Relaxed structures: amorphous SiO2/HfO2 with an oxide layer of 75% V and 25% Ag

Each slab has the added oxide between SiO2 below and HfO2 above. Learned potentials melted, quenched and relaxed it. DFT then relaxed only its middle, for up to 12 steps.

A slab (Ag2Hf24O112Si24V6), relaxed in r2SCAN:
168
Lattice="10.5 0 0 0 10.5 0 0 0 30" pbc="T T F"
O 6.786 10.088 5.405
O 1.712 0.873 5.534
O 9.535 0.22 5.611
O 4.285 0.281 5.599
O 4.627 8.132 5.665
O 4.343 5.45 5.912
O 7.779 2.079 5.965
O 3.583 2.873 5.957
O 2.183 6.984 5.98
Si 5.308 9.598 6.016
Si 8.001 0.454 6.143
Si 3.167 1.306 6.166
Si 0.483 0.132 6.345
O 9.868 6.897 6.29
Si 3.774 6.914 6.376
O 8.024 4.979 6.556
O 0.832 9.074 6.619
Si 4.42 4.039 6.74
Si 0.841 7.464 6.768
Si 7.532 3.424 6.889
O 5.934 3.531 6.947
Si 8.569 6.41 7.179
O 7.524 7.674 7.421
O 5.565 9.463 7.613
O 7.997 10.326 7.673
O 0.487 0.898 7.792
O 3.092 1.121 7.771
O 3.866 6.94 8.021
O 8.294 2.97 8.24
Si 7.041 9.083 8.175
O 3.903 4.361 8.254
O 1.005 6.893 8.292
Si 1.804 0.98 8.737
O 9.058 6.115 8.69
Si 3.947 5.738 9.127
Si 0.012 6.165 9.336
O 1.783 2.317 9.607
O 0.398 4.623 9.551
O 2.056 10.18 9.646
Si 8.361 2.637 9.847
O 7.157 9.091 9.763
O 5.228 5.881 10.124
O 7.544 1.262 10.176
O 2.678 5.734 10.177
Si 0.775 3.294 10.371
O 9.875 2.462 10.482
O 7.733 3.869 10.684
O 10.352 7.064 10.668
Si 7.594 10.268 10.806
Si 2.363 9.82 11.182
O 9.139 9.997 11.221
O 2.079 8.252 11.418
O 3.923 9.999 11.557
O 1.664 3.778 11.659
Si 2.436 5.208 11.718
Si 5.257 6.057 11.763
Si 0.747 7.503 11.92
O 1.206 0.125 12.037
O 6.529 10.058 12.009
O 5.282 7.662 12.071
Si 7.798 4.301 12.258
O 6.462 5.225 12.44
O 3.895 5.372 12.374
Si 5.152 9.261 12.361
Si 10.197 10.131 12.431
O 1.321 6.117 12.566
O 9.061 5.194 12.713
O 10.446 8.543 12.917
O 7.89 2.874 13.122
O 9.537 0.626 13.508
O 4.843 9.469 13.936
Si 9.099 2.135 13.983
O 10.343 3.137 13.981
Hf 10.13 5.099 14.405
O 4.083 1.476 14.786
O 2.791 4.563 14.841
O 0.942 6.466 15.143
O 8.689 6.152 15.312
V 4.357 10.472 15.3
O 8.568 1.902 15.534
Ag 0.528 8.732 15.51
O 2.721 9.626 15.715
V 2.385 5.767 15.858
Ag 4.428 3.309 15.975
O 3.659 6.911 16.134
O 5.781 0.02 16.265
O 9.901 4.096 16.342
O 7.277 4.077 16.56
V 8.299 7.027 16.75
O 6.626 7.427 16.733
O 9.195 8.384 16.729
V 8.622 3.148 16.786
O 1.849 4.997 17.314
O 5.014 4.883 17.44
V 2.332 10.094 17.397
O 3.644 0.632 17.541
O 1.054 0.696 17.463
Hf 4.931 6.972 17.697
O 1.648 8.185 17.808
Hf 5.793 0.3 18.28
O 8.584 6.15 18.32
O 5.645 2.356 18.629
O 8.373 2.927 18.567
Hf 6.46 4.263 18.599
O 4.742 8.95 18.553
O 7.559 10.139 18.788
O 2.887 2.865 18.992
O 3.374 6.356 19.155
Hf 1.925 4.721 19.26
O 6.109 6.214 19.275
O 2.209 9.897 19.306
Hf 1.437 1.432 19.433
V 1.283 7.985 19.465
O 10.254 8.642 19.728
O 0.447 3.308 19.792
O 0.565 6.262 19.819
O 10.157 0.871 20.137
O 5.04 0.584 20.258
Hf 9.018 6.413 20.256
Hf 4.291 2.507 20.412
Hf 8.671 9.918 20.358
Hf 9.115 2.69 20.472
O 5.5 4.119 20.508
Hf 3.984 9.392 20.488
Hf 4.616 6.016 20.701
O 8.281 4.595 20.784
O 8.038 8.017 20.936
O 2.31 8.094 20.937
O 2.624 1.212 21.016
O 7.833 1.173 21.023
O 2.94 4.561 21.01
O 5.066 7.927 21.061
O 3.864 2.787 22.623
O 9.115 2.783 22.619
O 3.864 6.286 22.622
O 9.114 6.282 22.62
O 3.864 9.784 22.622
O 9.113 9.782 22.62
O 1.336 2.783 22.818
O 6.586 2.783 22.817
O 1.336 6.285 22.817
O 6.585 6.283 22.815
O 1.336 9.785 22.818
O 6.585 9.783 22.815
Hf 2.448 1.034 23.106
Hf 7.698 1.033 23.102
Hf 2.449 4.536 23.106
Hf 7.699 4.533 23.102
Hf 2.45 8.035 23.105
Hf 7.698 8.034 23.103
Hf 5.113 2.783 24.207
Hf 10.361 2.783 24.206
Hf 5.112 6.282 24.206
Hf 10.361 6.282 24.205
Hf 5.112 9.782 24.207
Hf 10.362 9.782 24.206
O 1.007 1.032 24.63
O 3.815 1.036 24.58
O 6.257 1.033 24.628
O 9.064 1.036 24.577
O 1.005 4.533 24.628
O 3.815 4.54 24.582
O 6.257 4.532 24.628
O 9.065 4.535 24.578
O 1.007 8.033 24.63
O 3.815 8.036 24.581
O 6.258 8.032 24.626
O 9.064 8.034 24.578

A slab (Ag2Hf24O112Si24V6), relaxed in r2SCAN:
168
Lattice="10.5 0 0 0 10.5 0 0 0 29" pbc="T T F"
O 10.209 9.089 5.037
O 7.659 10.104 5.028
O 9.969 1.146 5.125
O 5.818 1.536 5.142
O 5.078 9.391 5.103
O 4.571 6.675 5.219
O 2.568 8.235 5.238
O 1.618 2.688 5.388
Si 6.171 0 5.604
O 4.926 4.071 5.589
O 2.42 5.132 5.629
Si 9.177 10.267 5.558
Si 4.148 8.184 5.692
O 7.561 3.459 5.777
Si 1.2 8.951 5.752
O 1.77 10.483 5.764
Si 0.911 1.338 5.894
Si 6.017 2.934 5.982
Si 4.015 5.354 6.007
Si 1.333 4.062 6.223
O 10.188 4.301 6.229
Si 8.727 3.839 6.867
O 0.701 8.116 7.056
O 6.209 0.022 7.234
O 9.097 10.41 7.198
O 4.386 8.223 7.315
O 0.667 1.459 7.494
O 5.759 2.565 7.553
O 4.184 5.686 7.616
O 1.819 3.884 7.744
O 8.077 5.046 7.728
O 8.884 2.545 7.84
Si 9.695 1.157 8.084
Si 5.887 1.155 8.343
Si 4.749 7.035 8.375
O 6.361 6.863 8.585
Si 0.97 7.788 8.591
O 1.151 6.2 8.793
Si 7.348 5.639 9.026
O 4.576 0.639 9.068
Si 1.692 4.699 9.107
O 2.245 8.556 9.211
O 6.913 1.659 9.547
O 10.295 8.464 9.523
O 9.794 0.656 9.611
O 6.733 4.41 9.878
O 3.102 4.631 9.9
O 4.301 7.331 9.916
O 0.588 3.961 10.042
O 8.444 6.419 9.974
Si 9.995 9.794 10.438
Si 6.499 2.904 10.494
Si 3.028 8.085 10.54
O 4.917 2.876 10.91
O 8.572 9.301 11.104
Si 3.677 3.851 11.201
V 8.47 7.542 11.31
O 2.142 6.97 11.42
Si 0.809 3.661 11.616
O 3.139 9.292 11.61
O 0.615 10.082 11.585
O 7.422 2.7 11.809
O 2.343 3.124 11.854
O 10.099 2.744 12.136
O 4.266 4.984 12.21
O 7.249 7.133 12.349
O 0.662 5.073 12.408
O 9.739 7.172 12.366
Si 1.859 9.675 12.553
Si 8.636 3.05 12.787
V 1.297 6.627 12.941
O 8.441 4.588 13.238
O 1.39 8.371 13.416
O 4.68 7.297 13.529
Si 4.148 5.74 13.608
O 2.333 0.258 13.668
O 2.555 5.943 13.947
Hf 8.437 6.346 14.007
O 8.629 2.088 14.091
O 10.454 6.455 14.586
O 4.969 4.994 14.763
O 5.267 9.818 14.777
V 5.369 8.119 14.912
O 6.996 7.687 14.97
V 2.655 0.925 15.288
O 3.795 2.183 15.275
Si 7.973 1.991 15.544
O 6.387 2.424 15.524
O 8.305 5.648 15.849
O 1.226 1.374 15.92
O 7.753 0.451 16.015
Hf 4.925 3.754 16.296
V 0.135 6.962 16.25
O 4.527 7.698 16.346
Hf 5.704 0.536 16.351
O 1.72 7.476 16.433
Ag 10.043 10.492 16.387
O 9.656 8.271 16.522
O 3.419 0 16.654
O 8.749 2.815 16.685
O 3.253 4.441 17.034
Hf 8.4 4.618 17.478
O 10.357 5.733 17.526
Ag 7.642 8.009 17.579
O 6.314 4.543 17.692
O 5.015 1.982 17.754
O 6.157 9.767 17.796
Hf 3.132 7.708 17.893
O 1.387 9.524 18.377
Hf 2.926 0.616 18.63
O 1.972 2.442 18.562
O 4.319 6.33 18.766
Hf 2.887 4.678 18.905
O 8.175 6.084 18.979
O 9.62 3.896 19.146
O 1.806 6.521 19.092
O 3.792 9.13 19.081
O 9.768 0.504 19.295
Hf 6.129 5.765 19.556
Hf 10.346 5.941 19.593
Hf 0.338 2.438 19.698
Hf 5.687 2.422 19.704
Hf 5.678 9.607 19.721
V 0.266 9.681 19.706
O 10.117 8.045 19.765
O 4.411 3.996 19.882
O 4.328 0.867 19.987
O 6.857 0.746 20.189
O 1.334 4.253 20.237
O 6.487 7.751 20.157
O 1.56 0.583 20.263
O 6.943 4.019 20.25
O 0.373 2.433 21.83
O 5.623 2.436 21.834
O 0.378 5.936 21.832
O 5.626 5.934 21.833
O 0.375 9.438 21.833
O 5.626 9.437 21.834
O 2.901 2.435 22.032
O 8.152 2.434 22.029
O 2.905 5.934 22.031
O 8.154 5.935 22.027
O 2.904 9.435 22.03
O 8.153 9.435 22.037
Hf 1.79 0.684 22.316
Hf 7.041 0.685 22.319
Hf 1.791 4.185 22.317
Hf 7.04 4.184 22.316
Hf 1.792 7.684 22.316
Hf 7.042 7.684 22.318
Hf 4.376 2.434 23.421
Hf 9.627 2.433 23.417
Hf 4.378 5.933 23.42
Hf 9.627 5.933 23.418
Hf 4.378 9.435 23.419
Hf 9.63 9.434 23.421
O 0.426 0.685 23.79
O 3.233 0.685 23.843
O 5.674 0.686 23.792
O 8.484 0.686 23.845
O 0.423 4.184 23.788
O 3.231 4.185 23.845
O 5.673 4.183 23.79
O 8.482 4.185 23.84
O 0.425 7.686 23.789
O 3.234 7.685 23.842
O 5.675 7.683 23.791
O 8.484 7.682 23.844

A slab (Ag2Hf24O112Si24V6), relaxed in r2SCAN:
168
Lattice="10.5 0 0 0 10.5 0 0 0 30" pbc="T T F"
O 7.376 3.233 5.216
O 6.539 0.26 5.624
Si 7.037 1.801 6.001
O 9.09 5.178 6.117
O 6.461 5.6 6.17
Si 7.638 4.477 6.257
O 8.537 1.467 6.529
O 4.227 7.091 6.63
O 10.352 9.984 6.586
O 5.668 2.308 6.741
O 6.605 8.215 6.689
O 0.634 2.072 6.809
O 10.481 7.232 6.845
Si 6.073 9.755 6.841
Si 5.798 6.813 6.999
O 4.453 9.65 6.978
Si 9.944 0.983 7.116
O 2.06 8.692 7.111
O 3.15 3.108 7.206
O 0.946 4.693 7.218
Si 10.15 5.696 7.242
Si 3.575 8.362 7.448
Si 0.469 8.68 7.362
Si 1.544 3.213 7.547
O 7.687 3.846 7.755
Si 4.573 2.698 7.867
O 6.627 10.364 8.257
O 5.784 6.479 8.607
O 9.738 0.863 8.716
O 9.519 5.755 8.735
O 4.537 1.378 8.823
O 5.279 3.87 8.782
O 0.088 8.867 8.944
O 3.736 7.984 9.037
O 1.504 2.949 9.135
Si 6.876 3.673 9.14
Si 5.978 0.838 9.388
O 6.961 2.087 9.594
Si 4.719 6.936 9.751
Si 10.374 10.294 9.755
Si 10.025 6.271 10.217
O 1.144 6.537 10.247
O 1.14 0.636 10.326
O 7.604 4.344 10.406
Si 0.94 2.258 10.504
O 3.744 5.857 10.495
O 9.855 2.659 10.66
O 9.083 7.482 10.705
O 5.723 10.435 10.68
O 5.569 7.694 10.881
O 9.449 10.004 11.027
Si 8.919 3.824 11.286
O 9.855 5.121 11.324
Si 2.345 6.217 11.298
Si 5.89 9.113 11.565
O 1.734 2.676 11.839
Si 8.893 8.691 11.767
O 2.669 7.61 12.124
O 7.362 9.004 12.138
O 1.952 5.144 12.41
O 8.441 3.409 12.733
O 4.83 9.269 12.782
Si 1.877 3.664 13.141
Ag 5.839 5.304 13.055
O 9.578 8.389 13.199
O 7.832 6.27 13.255
O 4.707 1.297 13.524
O 3.413 3.583 13.748
V 3.41 7.895 13.688
O 4.687 6.943 14.051
Si 4.694 10.301 14.094
Si 7.983 3.116 14.242
O 6.356 3.353 14.201
V 8.878 7.064 14.2
O 0.866 3.396 14.329
O 8.12 1.496 14.51
O 10.308 6.058 14.476
O 3.258 9.525 14.506
V 4.676 2.777 14.664
O 2.375 6.969 14.792
O 5.767 9.941 15.191
O 8.773 3.85 15.423
Si 0.943 6.588 15.53
O 8.107 7.574 15.621
O 4.389 1.862 15.956
O 4.806 4.309 16.035
O 0.351 7.956 16.104
V 8.246 1.215 16.235
O 1.427 5.291 16.327
Hf 0.146 3.62 16.36
O 8.12 10.018 16.43
Hf 3.866 6.077 16.46
Ag 2.425 9.54 16.639
O 9.738 1.702 16.743
O 5.314 7.3 16.703
O 1.725 2.432 17.019
Hf 6.1 9.06 16.958
O 6.934 1.938 17.071
Hf 9.264 8.465 17.235
O 2.668 7.305 17.471
Hf 5.609 3.343 17.699
O 4.893 10.012 18.069
O 7.004 4.583 18.234
O 10.466 4.136 18.301
O 9.387 6.762 18.33
O 10.374 9.531 18.356
O 2.382 0.138 18.531
V 2.217 1.894 18.532
O 3.913 2.321 18.548
O 3.973 5.167 18.488
O 7.482 8.787 18.498
O 0.463 1.591 19.403
Hf 2.846 6.829 19.377
O 5.785 3.011 19.855
V 9.913 6.913 19.915
O 1.011 7.62 19.916
Hf 4.052 10.062 19.907
O 2.194 3.049 20.046
O 4.088 8.147 19.956
Hf 0.074 3.498 20.144
Hf 0.542 10.252 20.073
Hf 7.299 4.258 20.177
Hf 4.003 4.024 20.326
O 8.75 2.901 20.352
Hf 7.59 9.578 20.362
O 5.86 0.044 20.714
O 9.149 0.159 20.749
O 9.427 5.399 20.68
O 8.9 7.991 20.665
O 5.644 5.358 20.841
O 2.487 5.454 20.78
O 2.349 0.142 20.881
O 0.49 4.184 22.439
O 3.984 4.185 22.438
O 7.487 4.19 22.433
O 0.485 9.436 22.436
O 3.993 9.437 22.434
O 7.483 9.438 22.436
O 0.486 1.46 22.636
O 3.989 1.461 22.63
O 7.487 1.466 22.62
O 0.489 6.71 22.631
O 3.987 6.712 22.628
O 7.486 6.713 22.629
Hf 2.236 0.348 22.919
Hf 5.739 0.345 22.918
Hf 9.235 0.348 22.92
Hf 2.238 5.595 22.924
Hf 5.736 5.597 22.919
Hf 9.237 5.599 22.919
Hf 0.487 2.933 24.023
Hf 3.989 2.93 24.021
Hf 7.487 2.932 24.015
Hf 0.487 8.182 24.019
Hf 3.988 8.182 24.019
Hf 7.486 8.182 24.02
O 2.239 1.783 24.447
O 5.742 1.781 24.444
O 9.232 1.784 24.446
O 2.236 4.223 24.397
O 5.735 4.223 24.389
O 9.235 4.225 24.39
O 2.239 7.034 24.447
O 5.736 7.031 24.446
O 9.237 7.034 24.445
O 2.237 9.475 24.388
O 5.736 9.474 24.394
O 9.232 9.475 24.391

A slab (Ag2Hf24O112Si24V6), relaxed in r2SCAN:
168
Lattice="10.5 0 0 0 10.5 0 0 0 30" pbc="T T F"
O 6.931 1.698 5.342
O 6.355 4.455 5.571
O 7.755 9.486 5.566
O 8.863 3.273 5.691
O 6.727 7.056 5.841
O 9.401 7.14 5.929
Si 7.271 3.165 5.986
Si 6.895 0.259 6.143
O 5.298 10.439 6.145
O 0.881 2.665 6.179
Si 8.002 7.991 6.228
O 4.234 6.1 6.256
Si 5.842 5.8 6.386
O 1.516 6.285 6.394
O 3.029 1.208 6.763
Si 10.006 3.238 6.828
O 3.01 3.944 6.786
Si 10.464 6.344 6.935
Si 2.876 5.554 6.979
Si 2.219 2.569 7.098
Si 4.367 0.51 7.349
O 10.113 4.796 7.274
O 7.133 3.147 7.598
O 7.339 0.576 7.702
O 8.03 8.326 7.812
O 6.109 5.636 7.974
O 9.803 2.257 8.146
O 5.075 1.674 8.251
O 4.183 9.731 8.311
O 10.271 7.116 8.359
Si 6.678 1.872 8.469
O 2.779 5.827 8.579
O 1.797 2.549 8.677
Si 8.895 7.682 9.017
Si 0.331 2.329 9.406
Si 6.459 6.341 9.351
O 5.682 7.759 9.466
O 8.043 6.479 9.617
Si 4.477 8.846 9.649
O 6.889 2.075 10.038
Si 2.752 6.382 10.108
O 3.171 7.961 10.053
O 9.275 8.745 10.15
O 10.181 3.52 10.309
O 0.356 1.033 10.388
O 6.101 5.208 10.392
O 1.265 6.21 10.73
O 4.917 9.839 10.852
O 3.711 5.594 11.175
Si 6.572 2.502 11.584
Si 5.189 5.145 11.695
Si 9.498 3.562 11.785
Si 9.221 8.663 11.763
Si 0.083 0.864 11.995
O 7.898 3.366 11.962
O 5.354 3.53 11.995
O 2.008 3.534 12.194
Si 0.504 6.23 12.153
O 7.819 7.991 12.161
O 6.278 1.065 12.333
O 9.914 5.032 12.345
O 9.5 10.175 12.27
O 10.356 7.681 12.363
Si 5.273 10.261 12.38
O 10.042 2.263 12.595
O 5.775 6.286 12.72
O 1.438 0.535 12.763
O 3.946 0.211 13.165
Si 6.66 7.58 13.22
O 5.786 8.966 13.232
O 1.578 6.028 13.388
V 2.159 4.305 13.566
Si 2.5 10.474 13.816
O 3.9 4.518 13.958
O 2.103 8.874 13.961
O 7.316 7.206 14.647
O 1.423 3.411 14.8
O 5.364 2.443 15.069
O 2.491 0.755 15.242
V 2.073 7.574 15.181
V 4.671 3.976 15.416
O 3.608 6.972 15.439
O 5.921 4.992 15.896
O 0.794 6.606 15.888
O 8.39 2.935 15.951
O 0.019 1.348 16.362
Hf 1.993 2.236 16.445
Hf 6.704 1.988 16.473
Hf 7.164 6.545 16.516
O 2.242 8.695 16.477
O 3.489 3.655 16.594
O 7.045 0.149 16.782
O 5.723 7.952 16.8
V 3.973 8.223 17.047
V 9.627 2.6 17.068
Ag 0.33 9.836 17.109
O 0.414 3.756 17.309
O 8.646 5.404 17.301
O 4.313 9.751 17.568
Hf 0.149 5.865 17.677
O 8.073 8.001 17.903
O 5.876 2.72 18.013
Hf 6.502 9.393 18.223
O 2.016 1.535 18.323
O 0.454 7.934 18.267
O 6.316 5.929 18.402
O 3.634 7.251 18.385
O 8.891 1.956 18.469
O 1.595 5.698 19.036
V 7.839 5.567 19.316
O 5.568 0.474 19.398
O 9.493 6.146 19.448
Hf 9.413 8.335 19.54
O 7.983 9.821 19.729
O 7.623 4.042 19.784
Hf 1.961 7.531 19.819
O 5.534 8.44 19.812
O 0 10.177 19.773
Hf 5.509 2.581 19.926
Hf 1.757 0.827 20.121
O 4.676 4.361 20.09
Hf 5.184 6.243 20.138
O 2.771 9.544 20.085
Hf 8.916 1.014 20.32
Ag 1.306 4.205 20.61
O 7.167 6.593 20.684
Hf 4.664 9.937 20.725
O 3.689 1.59 20.797
O 0.193 1.998 20.847
O 7.16 1.869 20.911
O 0.284 7.66 20.893
O 3.549 7.081 20.951
O 1.878 0.53 22.51
O 5.381 0.531 22.509
O 8.876 0.524 22.507
O 1.873 5.779 22.508
O 5.379 5.781 22.505
O 8.882 5.774 22.506
O 1.879 3.055 22.698
O 5.378 3.057 22.696
O 8.878 3.05 22.702
O 1.879 8.305 22.699
O 5.378 8.307 22.697
O 8.88 8.302 22.698
Hf 0.129 1.936 22.991
Hf 3.628 1.94 22.991
Hf 7.127 1.937 22.992
Hf 0.128 7.185 22.992
Hf 3.627 7.191 22.988
Hf 7.127 7.188 22.986
Hf 1.878 4.523 24.09
Hf 5.378 4.524 24.087
Hf 8.879 4.522 24.09
Hf 1.879 9.772 24.091
Hf 5.379 9.773 24.09
Hf 8.878 9.771 24.09
O 0.126 0.562 24.462
O 3.629 0.565 24.461
O 7.129 0.564 24.466
O 0.13 3.371 24.517
O 3.629 3.374 24.516
O 7.125 3.374 24.517
O 0.126 5.812 24.466
O 3.627 5.815 24.458
O 7.128 5.815 24.458
O 0.129 8.621 24.518
O 3.63 8.623 24.518
O 7.127 8.622 24.513

A slab (Ag2Hf24O112Si24V6), relaxed in r2SCAN:
168
Lattice="10.5 0 0 0 10.5 0 0 0 30" pbc="T T F"
O 0.493 5.216 5.372
O 2.573 7.153 5.56
O 10.473 7.84 5.815
O 10.097 2.412 5.976
Si 1.056 6.641 5.998
O 5.292 7.533 6.08
O 3.752 9.564 6.112
O 7.954 8.522 6.225
Si 0.107 3.94 6.364
O 7.368 5.939 6.44
Si 3.743 7.962 6.412
O 5.491 1.182 6.579
Si 6.806 7.455 6.696
O 10.063 10.273 6.702
Si 9.496 8.738 6.768
O 2.925 1.389 6.851
Si 4.159 0.345 7.004
O 8.011 1.134 7.112
Si 9.605 1.288 7.084
O 1.523 3.655 7.068
O 6.892 3.44 7.233
O 9.396 4.462 7.302
Si 6.64 1.864 7.51
Si 7.82 4.749 7.465
O 1.114 6.364 7.59
Si 2.595 2.684 7.742
O 3.295 7.754 7.977
O 3.906 3.559 8.061
O 6.683 7.696 8.307
O 9.544 8.254 8.329
O 5.128 5.672 8.529
O 4.412 10.347 8.541
O 10.08 1.79 8.578
Si 2.109 6.927 8.722
O 7.615 5.301 8.984
O 6.284 1.548 9.075
O 2.072 2.208 9.178
Si 4.027 4.717 9.182
Si 6.416 6.373 9.192
O 2.684 5.561 9.395
Si 5.12 0.632 9.724
Si 0.543 2.389 9.774
O 8.276 9.861 9.843
O 1.677 7.841 9.925
Si 9.254 8.571 9.877
O 0.058 3.928 10.131
O 4.023 1.442 10.528
O 8.531 7.242 10.457
O 4.336 4.051 10.635
O 6.161 6.702 10.786
O 5.8 10.142 10.763
O 10.332 8.857 11.073
Si 7.349 10.108 11.134
O 0.621 1.706 11.271
Si 1.002 7.748 11.395
Si 4.095 2.701 11.496
Si 10.329 4.717 11.559
O 0.339 6.256 11.556
Si 7.424 7.301 11.641
O 7.958 0.846 11.97
O 8.783 4.514 12.088
O 7.375 8.835 12.127
O 5.428 2.475 12.403
O 2.83 2.633 12.469
Si 1.231 2.439 12.621
O 2.017 8.152 12.56
O 0.692 3.957 12.689
O 7.798 6.617 13.034
Si 7.975 5.063 13.396
O 6.407 4.617 13.639
V 7.794 0.676 13.723
O 0.795 1.718 14.006
V 5.893 2.989 13.986
V 2.934 8.689 14.101
O 6.246 10.472 14.063
O 7.549 2.295 14.236
O 2.862 10.306 14.281
O 9.061 0.014 14.493
O 4.697 8.36 14.496
O 8.705 4.794 14.807
O 4.643 2.784 14.97
Ag 0.104 8.996 14.986
O 7.26 8.344 15.13
Si 5.893 9.24 15.123
O 2.079 8.02 15.321
V 0.479 1.739 15.77
O 9.677 7.165 15.949
Ag 3.712 1.026 16.177
O 9.399 2.559 16.154
V 8.144 7.474 16.35
O 6.788 3.258 16.436
V 8.289 3.942 16.363
O 0.852 0.213 16.451
O 1.527 2.833 16.48
O 5.758 9.96 16.549
O 7.311 6.015 16.701
O 7.933 8.261 17.93
O 8.353 4.234 18.078
O 2.626 1.263 18.302
O 7.792 1.254 18.34
O 2.727 4.875 18.347
O 5.299 1.367 18.396
O 0.265 4.854 18.41
O 0.135 8.292 18.405
O 2.605 8.318 18.351
O 5.599 4.78 18.507
O 5.422 8.224 18.517
Hf 6.48 10.134 18.512
O 0.125 1.391 18.593
Hf 1.357 10.084 18.64
Hf 6.64 2.947 18.717
Hf 1.471 3.103 18.662
Hf 6.532 6.583 18.669
Hf 1.489 6.568 18.753
O 8.147 6.449 19.833
Hf 9.279 8.275 19.847
Hf 9.159 1.231 19.899
Hf 3.939 1.291 19.919
Hf 9.385 4.71 19.895
Hf 4.045 4.795 19.902
Hf 3.939 8.332 19.919
O 8.047 9.886 19.935
O 2.861 3.058 20.127
O 8.087 3.036 20.184
O 2.855 6.561 20.216
O 2.774 10.066 20.151
O 0.087 10.004 20.329
O 5.333 10.087 20.282
O 5.364 3.019 20.364
O 0.174 3.132 20.366
O 0.149 6.541 20.359
O 5.362 6.52 20.384
O 4.218 1.292 22.028
O 9.469 1.289 22.024
O 4.218 4.796 22.031
O 9.47 4.791 22.02
O 4.218 8.292 22.031
O 9.467 8.29 22.021
O 1.498 1.289 22.228
O 6.748 1.288 22.215
O 1.499 4.787 22.225
O 6.748 4.789 22.216
O 1.498 8.29 22.226
O 6.745 8.287 22.223
Hf 0.385 3.038 22.51
Hf 5.633 3.038 22.506
Hf 0.386 6.539 22.506
Hf 5.631 6.536 22.514
Hf 0.385 10.038 22.509
Hf 5.633 10.039 22.508
Hf 2.972 1.289 23.616
Hf 8.219 1.286 23.607
Hf 2.971 4.788 23.617
Hf 8.221 4.786 23.605
Hf 2.971 8.289 23.618
Hf 8.222 8.285 23.607
O 1.826 3.039 24.042
O 4.268 3.042 23.983
O 7.075 3.036 24.029
O 9.516 3.041 23.98
O 1.825 6.539 24.037
O 4.268 6.539 23.992
O 7.076 6.534 24.035
O 9.517 6.536 23.977
O 1.827 10.039 24.041
O 4.27 10.041 23.987
O 7.076 10.039 24.03
O 9.517 10.035 23.981
